Relaxed structures from a DFT study of interstitial Ru at the Lomer edge dislocation in Si (Fd-3m)

They can include metastable forms and reference structures, such as a clean host or a free molecule. Learned potentials proposed many of the starting structures, and made any amorphous part.

The defect in the dipole's cell (RuSi560, net moment 2 μB), relaxed in r2SCAN:
561
Lattice="19.118 -19.3038 -1.9265 19.1181 19.3038 1.9234 0 0 15.3992" pbc="T T T"
Si 19.199 -17.248 -0.001
Si 21.216 -15.866 -0.002
Si 17.391 -15.839 -0.001
Si 15.892 -11.68 -0.001
Si 19.627 -11.739 -0.001
Si 23.468 -11.733 -0.002
Si 12.125 -11.557 -0.002
Si 25.448 -10.369 -0.003
Si 10.193 -10.292 -0.001
Si 14.048 -10.294 -0.001
Si 17.782 -10.318 -0.001
Si 21.55 -10.345 -0.001
Si 8.273 -6.472 -0.001
Si 12.114 -6.472 -0.001
Si 15.825 -6.309 -0.001
Si 19.531 -6.192 -0.002
Si 23.399 -6.164 -0.014
Si 27.356 -6.069 0.029
Si 31.271 -6.036 -0.013
Si 10.193 -5.238 -0.001
Si 6.49 -5.023 -0.001
Si 13.898 -5.022 -0.001
Si 17.577 -4.815 -0.002
Si 21.397 -4.804 -0.003
Si 25.285 -4.729 -0.01
Si 33.336 -4.739 -0.004
Si 29.315 -4.564 -0.01
Si 9.003 -1.244 -0.001
Si 11.384 -1.244 -0.001
Si 5.411 -0.765 0
Si 14.974 -0.764 -0.001
Si 1.541 -0.708 0
Si 18.845 -0.707 0
Si 22.707 -0.651 0.008
Si 35.906 -0.664 -0.002
Si 26.662 -0.57 -0.006
Si 31.972 -0.537 0.001
Si 18.848 -18.592 1.923
Si 17.579 -14.484 1.924
Si 21.394 -14.495 1.923
Si 19.531 -13.105 1.924
Si 23.395 -13.135 1.923
Si 15.824 -12.993 1.923
Si 10.194 -9.012 1.924
Si 14.048 -9.01 1.924
Si 17.782 -8.982 1.923
Si 21.552 -8.95 1.921
Si 25.443 -8.938 1.924
Si 29.317 -8.929 1.924
Si 8.262 -7.747 1.924
Si 12.125 -7.747 1.924
Si 15.892 -7.622 1.924
Si 19.626 -7.56 1.923
Si 23.471 -7.563 1.918
Si 27.374 -7.494 1.946
Si 10.193 -3.992 1.924
Si 6.583 -3.721 1.924
Si 13.805 -3.721 1.924
Si 17.388 -3.458 1.923
Si 21.217 -3.434 1.922
Si 25.17 -3.335 1.916
Si 33.462 -3.341 1.921
Si 29.306 -3.102 1.914
Si 8.505 -2.477 1.924
Si 11.882 -2.478 1.924
Si 4.986 -2.098 1.925
Si 15.401 -2.097 1.923
Si 19.198 -2.052 1.923
Si 23.057 -2.017 1.921
Si 35.569 -2.019 1.921
Si 27.062 -1.893 1.928
Si 31.568 -1.892 1.92
Si 7.939 1.896 1.924
Si 12.448 1.896 1.924
Si 3.938 2.022 1.925
Si 16.449 2.023 1.924
Si 20.303 2.061 1.927
Si 24.106 2.096 1.921
Si 34.524 2.104 1.924
Si 27.62 2.47 1.917
Si 31 2.476 1.92
Si 10.193 3.111 1.924
Si 6.044 3.344 1.924
Si 14.343 3.343 1.925
Si 18.287 3.442 1.925
Si 22.118 3.46 1.923
Si 25.701 3.72 1.922
Si 32.922 3.722 1.921
Si 29.308 3.988 1.919
Si 8.258 7.484 1.923
Si 12.132 7.483 1.925
Si 16.037 7.571 1.925
Si 19.88 7.563 1.923
Si 23.613 7.623 1.922
Si 27.38 7.746 1.922
Si 10.196 8.926 1.924
Si 14.058 8.935 1.925
Si 17.956 8.957 1.924
Si 21.724 8.985 1.923
Si 25.456 9.01 1.923
Si 23.681 12.994 1.923
Si 16.11 13.137 1.924
Si 19.976 13.109 1.924
Si 18.112 14.499 1.923
Si 21.928 14.488 1.923
Si 19.198 -17.249 3.848
Si 21.215 -15.866 3.848
Si 17.389 -15.841 3.848
Si 15.892 -11.68 3.848
Si 19.629 -11.737 3.847
Si 23.467 -11.733 3.848
Si 12.124 -11.559 3.849
Si 10.193 -10.292 3.849
Si 14.047 -10.295 3.848
Si 17.782 -10.318 3.848
Si 21.552 -10.342 3.847
Si 8.273 -6.472 3.849
Si 12.114 -6.472 3.849
Si 15.825 -6.31 3.849
Si 19.53 -6.193 3.848
Si 23.397 -6.164 3.846
Si 31.274 -6.031 3.845
Si 10.193 -5.238 3.849
Si 6.49 -5.023 3.849
Si 13.897 -5.023 3.849
Si 17.577 -4.815 3.848
Si 21.394 -4.805 3.847
Si 25.286 -4.735 3.844
Si 33.337 -4.738 3.847
Si 29.313 -4.566 3.843
Si 9.003 -1.244 3.849
Si 11.384 -1.244 3.849
Si 5.41 -0.765 3.849
Si 14.976 -0.764 3.848
Si 1.54 -0.709 3.849
Si 18.848 -0.709 3.848
Si 22.721 -0.666 3.847
Si 35.903 -0.666 3.846
Si 26.664 -0.542 3.85
Si 31.962 -0.543 3.846
Si 7.545 0.545 3.849
Si 12.841 0.545 3.849
Si 3.603 0.669 3.849
Si 16.784 0.669 3.848
Si 20.656 0.713 3.848
Si 24.529 0.767 3.848
Si 34.097 0.769 3.846
Si 28.121 1.246 3.847
Si 30.503 1.245 3.847
Si 10.194 4.573 3.849
Si 6.17 4.742 3.849
Si 14.218 4.74 3.85
Si 18.11 4.811 3.85
Si 21.929 4.817 3.848
Si 25.608 5.022 3.847
Si 33.015 5.023 3.846
Si 29.31 5.235 3.845
Si 8.232 6.037 3.849
Si 12.156 6.035 3.85
Si 16.109 6.17 3.85
Si 19.976 6.196 3.848
Si 23.681 6.31 3.847
Si 27.391 6.471 3.847
Si 31.23 6.471 3.846
Si 17.956 10.348 3.849
Si 21.724 10.32 3.848
Si 25.456 10.293 3.848
Si 14.056 10.373 3.848
Si 16.038 11.735 3.849
Si 19.879 11.742 3.848
Si 23.613 11.681 3.848
Si 12.129 11.826 3.845
Si 22.117 15.844 3.848
Si 18.291 15.869 3.848
Si 20.309 17.252 3.848
Si 25.447 -10.371 3.85
Si 27.35 -6.025 3.853
Si 18.848 -18.592 5.773
Si 17.58 -14.483 5.772
Si 21.394 -14.496 5.773
Si 19.532 -13.104 5.772
Si 23.394 -13.136 5.772
Si 15.825 -12.992 5.774
Si 10.193 -9.012 5.774
Si 14.048 -9.01 5.773
Si 17.782 -8.982 5.773
Si 21.552 -8.952 5.772
Si 25.448 -8.932 5.772
Si 29.313 -8.924 5.772
Si 8.262 -7.747 5.774
Si 12.125 -7.747 5.774
Si 15.892 -7.623 5.773
Si 19.626 -7.56 5.773
Si 23.469 -7.565 5.772
Si 27.376 -7.481 5.772
Si 10.193 -3.992 5.774
Si 6.583 -3.721 5.774
Si 13.805 -3.721 5.774
Si 17.388 -3.459 5.773
Si 21.215 -3.435 5.773
Si 25.16 -3.338 5.772
Si 33.463 -3.341 5.772
Si 29.315 -3.106 5.772
Si 8.505 -2.477 5.774
Si 11.882 -2.478 5.774
Si 4.986 -2.098 5.774
Si 15.401 -2.097 5.773
Si 19.197 -2.052 5.773
Si 23.054 -2.017 5.773
Si 35.569 -2.019 5.772
Si 27.057 -1.893 5.772
Si 31.569 -1.892 5.772
Si 7.938 1.895 5.774
Si 12.449 1.895 5.774
Si 3.937 2.022 5.774
Si 16.451 2.022 5.773
Si 20.307 2.056 5.773
Si 24.104 2.1 5.773
Si 34.521 2.101 5.772
Si 27.623 2.479 5.772
Si 31.001 2.478 5.773
Si 10.193 3.111 5.774
Si 6.043 3.343 5.774
Si 14.344 3.342 5.774
Si 18.29 3.439 5.774
Si 22.117 3.461 5.773
Si 25.701 3.722 5.772
Si 32.923 3.723 5.772
Si 29.312 3.993 5.772
Si 8.258 7.484 5.774
Si 12.132 7.483 5.775
Si 16.036 7.573 5.774
Si 19.879 7.563 5.773
Si 23.613 7.623 5.773
Si 27.38 7.746 5.772
Si 10.195 8.926 5.776
Si 14.056 8.938 5.774
Si 17.955 8.957 5.774
Si 21.724 8.985 5.773
Si 25.457 9.009 5.773
Si 23.68 12.994 5.773
Si 16.111 13.138 5.774
Si 19.976 13.109 5.773
Si 18.112 14.498 5.773
Si 21.928 14.488 5.773
Si 19.199 -17.248 7.698
Si 21.215 -15.866 7.698
Si 17.392 -15.838 7.696
Si 15.893 -11.68 7.699
Si 19.629 -11.737 7.698
Si 23.467 -11.733 7.696
Si 12.125 -11.557 7.699
Si 25.448 -10.371 7.695
Si 10.193 -10.292 7.699
Si 14.048 -10.293 7.699
Si 17.782 -10.318 7.698
Si 21.552 -10.342 7.698
Si 8.273 -6.472 7.699
Si 12.114 -6.472 7.698
Si 15.825 -6.31 7.698
Si 19.53 -6.193 7.698
Si 23.397 -6.163 7.699
Si 27.35 -6.025 7.692
Si 31.273 -6.031 7.699
Si 10.193 -5.238 7.699
Si 6.49 -5.023 7.699
Si 13.897 -5.022 7.698
Si 17.577 -4.815 7.698
Si 21.394 -4.805 7.698
Si 25.286 -4.735 7.701
Si 33.337 -4.738 7.698
Si 29.313 -4.565 7.702
Si 9.003 -1.244 7.698
Si 11.384 -1.244 7.699
Si 5.41 -0.765 7.699
Si 14.976 -0.764 7.698
Si 1.54 -0.709 7.699
Si 18.848 -0.709 7.698
Si 22.721 -0.665 7.698
Si 35.903 -0.666 7.697
Si 26.664 -0.542 7.695
Si 31.961 -0.543 7.698
Si 7.545 0.545 7.699
Si 12.841 0.545 7.699
Si 3.603 0.669 7.699
Si 16.784 0.669 7.698
Si 20.656 0.713 7.698
Si 24.529 0.767 7.697
Si 34.097 0.769 7.697
Si 28.121 1.246 7.697
Si 30.503 1.245 7.698
Si 10.194 4.572 7.699
Si 6.169 4.741 7.699
Si 14.218 4.741 7.699
Si 18.11 4.811 7.697
Si 21.928 4.817 7.699
Si 25.608 5.022 7.698
Si 33.015 5.024 7.698
Si 29.31 5.235 7.7
Si 8.232 6.035 7.699
Si 12.156 6.035 7.699
Si 16.108 6.17 7.698
Si 19.976 6.196 7.698
Si 23.68 6.31 7.698
Si 27.391 6.471 7.698
Si 31.231 6.471 7.698
Si 17.955 10.348 7.699
Si 21.724 10.321 7.698
Si 25.456 10.294 7.697
Si 14.056 10.373 7.699
Si 16.037 11.736 7.699
Si 19.879 11.742 7.698
Si 23.613 11.681 7.697
Si 12.13 11.825 7.699
Si 22.117 15.844 7.698
Si 18.291 15.869 7.698
Si 20.308 17.251 7.698
Si 18.851 -18.591 9.623
Si 17.579 -14.484 9.622
Si 21.394 -14.495 9.622
Si 19.531 -13.105 9.622
Si 23.395 -13.135 9.622
Si 15.825 -12.992 9.623
Si 10.194 -9.012 9.624
Si 14.049 -9.009 9.623
Si 17.783 -8.982 9.623
Si 21.552 -8.95 9.624
Si 25.443 -8.937 9.621
Si 29.317 -8.929 9.621
Si 8.262 -7.747 9.624
Si 12.125 -7.746 9.623
Si 15.893 -7.622 9.623
Si 19.627 -7.56 9.623
Si 23.471 -7.563 9.626
Si 27.374 -7.494 9.599
Si 10.193 -3.992 9.623
Si 6.583 -3.721 9.624
Si 13.805 -3.721 9.623
Si 17.388 -3.458 9.622
Si 21.217 -3.434 9.623
Si 25.17 -3.334 9.629
Si 33.461 -3.341 9.623
Si 29.305 -3.102 9.63
Si 8.505 -2.477 9.623
Si 11.882 -2.478 9.624
Si 4.986 -2.098 9.624
Si 15.401 -2.097 9.623
Si 19.198 -2.052 9.623
Si 23.057 -2.017 9.624
Si 35.569 -2.019 9.622
Si 27.062 -1.893 9.617
Si 31.567 -1.891 9.625
Si 7.939 1.896 9.624
Si 12.448 1.896 9.623
Si 3.938 2.022 9.624
Si 16.449 2.023 9.622
Si 20.303 2.061 9.619
Si 24.106 2.097 9.624
Si 34.524 2.104 9.619
Si 27.62 2.47 9.626
Si 31 2.476 9.625
Si 10.193 3.111 9.624
Si 6.044 3.344 9.624
Si 14.343 3.343 9.623
Si 18.287 3.442 9.622
Si 22.118 3.46 9.623
Si 25.702 3.721 9.623
Si 32.922 3.722 9.622
Si 29.309 3.988 9.625
Si 8.258 7.484 9.623
Si 12.132 7.483 9.623
Si 16.036 7.573 9.623
Si 19.879 7.564 9.623
Si 23.613 7.623 9.623
Si 27.38 7.746 9.623
Si 10.195 8.926 9.621
Si 14.056 8.938 9.624
Si 17.955 8.957 9.623
Si 21.724 8.985 9.623
Si 25.456 9.01 9.623
Si 23.68 12.994 9.622
Si 16.11 13.138 9.624
Si 19.976 13.109 9.623
Si 18.112 14.499 9.623
Si 21.928 14.488 9.623
Si 19.199 -17.248 11.548
Si 21.216 -15.865 11.547
Si 17.391 -15.839 11.547
Si 15.893 -11.68 11.548
Si 19.627 -11.739 11.547
Si 23.468 -11.732 11.547
Si 12.125 -11.557 11.548
Si 25.448 -10.368 11.548
Si 10.193 -10.292 11.548
Si 14.048 -10.293 11.548
Si 17.782 -10.318 11.548
Si 21.55 -10.345 11.546
Si 8.273 -6.472 11.549
Si 12.115 -6.471 11.548
Si 15.826 -6.309 11.548
Si 19.531 -6.192 11.548
Si 27.356 -6.069 11.517
Si 10.194 -5.238 11.548
Si 6.49 -5.022 11.549
Si 13.898 -5.022 11.548
Si 17.577 -4.814 11.548
Si 21.397 -4.804 11.549
Si 33.335 -4.739 11.549
Si 9.003 -1.244 11.548
Si 11.384 -1.244 11.549
Si 5.411 -0.765 11.549
Si 14.974 -0.764 11.547
Si 1.541 -0.708 11.549
Si 18.844 -0.707 11.546
Si 22.707 -0.651 11.538
Si 35.906 -0.664 11.546
Si 31.973 -0.537 11.544
Si 7.546 0.545 11.549
Si 12.84 0.546 11.548
Si 3.604 0.669 11.549
Si 16.781 0.67 11.547
Si 20.647 0.721 11.544
Si 24.531 0.761 11.549
Si 34.103 0.774 11.544
Si 30.501 1.241 11.549
Si 10.194 4.573 11.548
Si 6.17 4.742 11.549
Si 14.218 4.741 11.548
Si 18.11 4.811 11.547
Si 21.929 4.816 11.548
Si 25.609 5.022 11.548
Si 33.015 5.023 11.547
Si 29.311 5.236 11.548
Si 8.232 6.037 11.549
Si 12.156 6.035 11.548
Si 16.109 6.17 11.548
Si 19.976 6.196 11.548
Si 23.681 6.31 11.548
Si 27.391 6.472 11.548
Si 31.231 6.471 11.547
Si 17.956 10.348 11.548
Si 21.724 10.321 11.548
Si 25.456 10.294 11.547
Si 14.056 10.373 11.549
Si 16.038 11.735 11.549
Si 19.879 11.742 11.548
Si 23.613 11.682 11.547
Si 22.117 15.844 11.548
Si 18.291 15.869 11.548
Si 20.309 17.252 11.548
Si 23.399 -6.164 11.559
Si 31.271 -6.036 11.558
Si 25.285 -4.729 11.555
Si 29.314 -4.564 11.555
Si 26.662 -0.569 11.551
Si 28.116 1.23 11.55
Si 12.129 11.826 11.552
Si 18.851 -18.591 13.473
Si 17.579 -14.484 13.473
Si 21.394 -14.495 13.472
Si 19.531 -13.105 13.472
Si 23.395 -13.135 13.472
Si 15.825 -12.993 13.473
Si 10.194 -9.012 13.473
Si 14.049 -9.009 13.473
Si 17.782 -8.983 13.473
Si 21.547 -8.957 13.472
Si 25.443 -8.932 13.472
Si 29.324 -8.928 13.472
Si 8.262 -7.747 13.474
Si 12.125 -7.746 13.473
Si 15.892 -7.622 13.473
Si 19.625 -7.56 13.472
Si 23.465 -7.573 13.472
Si 27.38 -7.503 13.472
Ru 27.259 -4.593 13.473
Si 10.194 -3.992 13.473
Si 6.584 -3.722 13.474
Si 13.804 -3.721 13.473
Si 17.386 -3.458 13.473
Si 21.208 -3.435 13.472
Si 25.093 -3.311 13.472
Si 33.477 -3.341 13.472
Si 29.342 -3.083 13.472
Si 8.505 -2.477 13.473
Si 11.882 -2.477 13.474
Si 4.988 -2.098 13.474
Si 15.399 -2.096 13.473
Si 19.192 -2.048 13.473
Si 23.021 -1.985 13.472
Si 35.578 -2.017 13.471
Si 27.104 -1.916 13.472
Si 31.602 -1.88 13.472
Si 7.939 1.896 13.473
Si 12.448 1.896 13.473
Si 3.938 2.022 13.474
Si 16.449 2.023 13.473
Si 20.303 2.06 13.472
Si 24.105 2.096 13.473
Si 34.524 2.104 13.471
Si 27.622 2.47 13.472
Si 31 2.476 13.472
Si 10.193 3.111 13.473
Si 6.044 3.344 13.473
Si 14.342 3.343 13.473
Si 18.287 3.441 13.473
Si 22.118 3.46 13.473
Si 25.702 3.719 13.472
Si 32.922 3.722 13.472
Si 29.309 3.988 13.472
Si 8.258 7.485 13.474
Si 12.132 7.483 13.473
Si 16.037 7.571 13.473
Si 19.88 7.563 13.473
Si 23.613 7.623 13.472
Si 27.38 7.747 13.472
Si 10.196 8.927 13.473
Si 14.058 8.935 13.472
Si 17.956 8.957 13.473
Si 21.724 8.985 13.472
Si 25.456 9.01 13.472
Si 23.681 12.994 13.472
Si 16.11 13.138 13.473
Si 19.976 13.109 13.473
Si 18.112 14.499 13.473
Si 21.928 14.488 13.473
Si 7.546 0.545 15.399
Si 12.84 0.546 15.398
Si 3.605 0.669 15.399
Si 16.781 0.67 15.398
Si 20.646 0.721 15.401
Si 24.532 0.76 15.396
Si 34.103 0.774 15.398
Si 28.116 1.229 15.393
Si 30.501 1.24 15.395
Si 10.194 4.572 15.398
Si 6.169 4.742 15.398
Si 14.218 4.741 15.399
Si 18.11 4.811 15.398
Si 21.928 4.816 15.397
Si 25.608 5.022 15.396
Si 33.015 5.023 15.396
Si 29.311 5.236 15.396
Si 8.232 6.036 15.398
Si 12.156 6.036 15.398
Si 16.109 6.17 15.399
Si 19.976 6.196 15.398
Si 23.681 6.31 15.397
Si 27.391 6.472 15.397
Si 31.231 6.471 15.396
Si 17.957 10.348 15.398
Si 21.724 10.321 15.397
Si 25.457 10.294 15.397
Si 14.062 10.367 15.398
Si 16.039 11.735 15.398
Si 19.88 11.742 15.398
Si 23.613 11.682 15.397
Si 12.138 11.816 15.398
Si 22.12 15.844 15.398
Si 18.297 15.869 15.398
Si 20.312 17.252 15.398
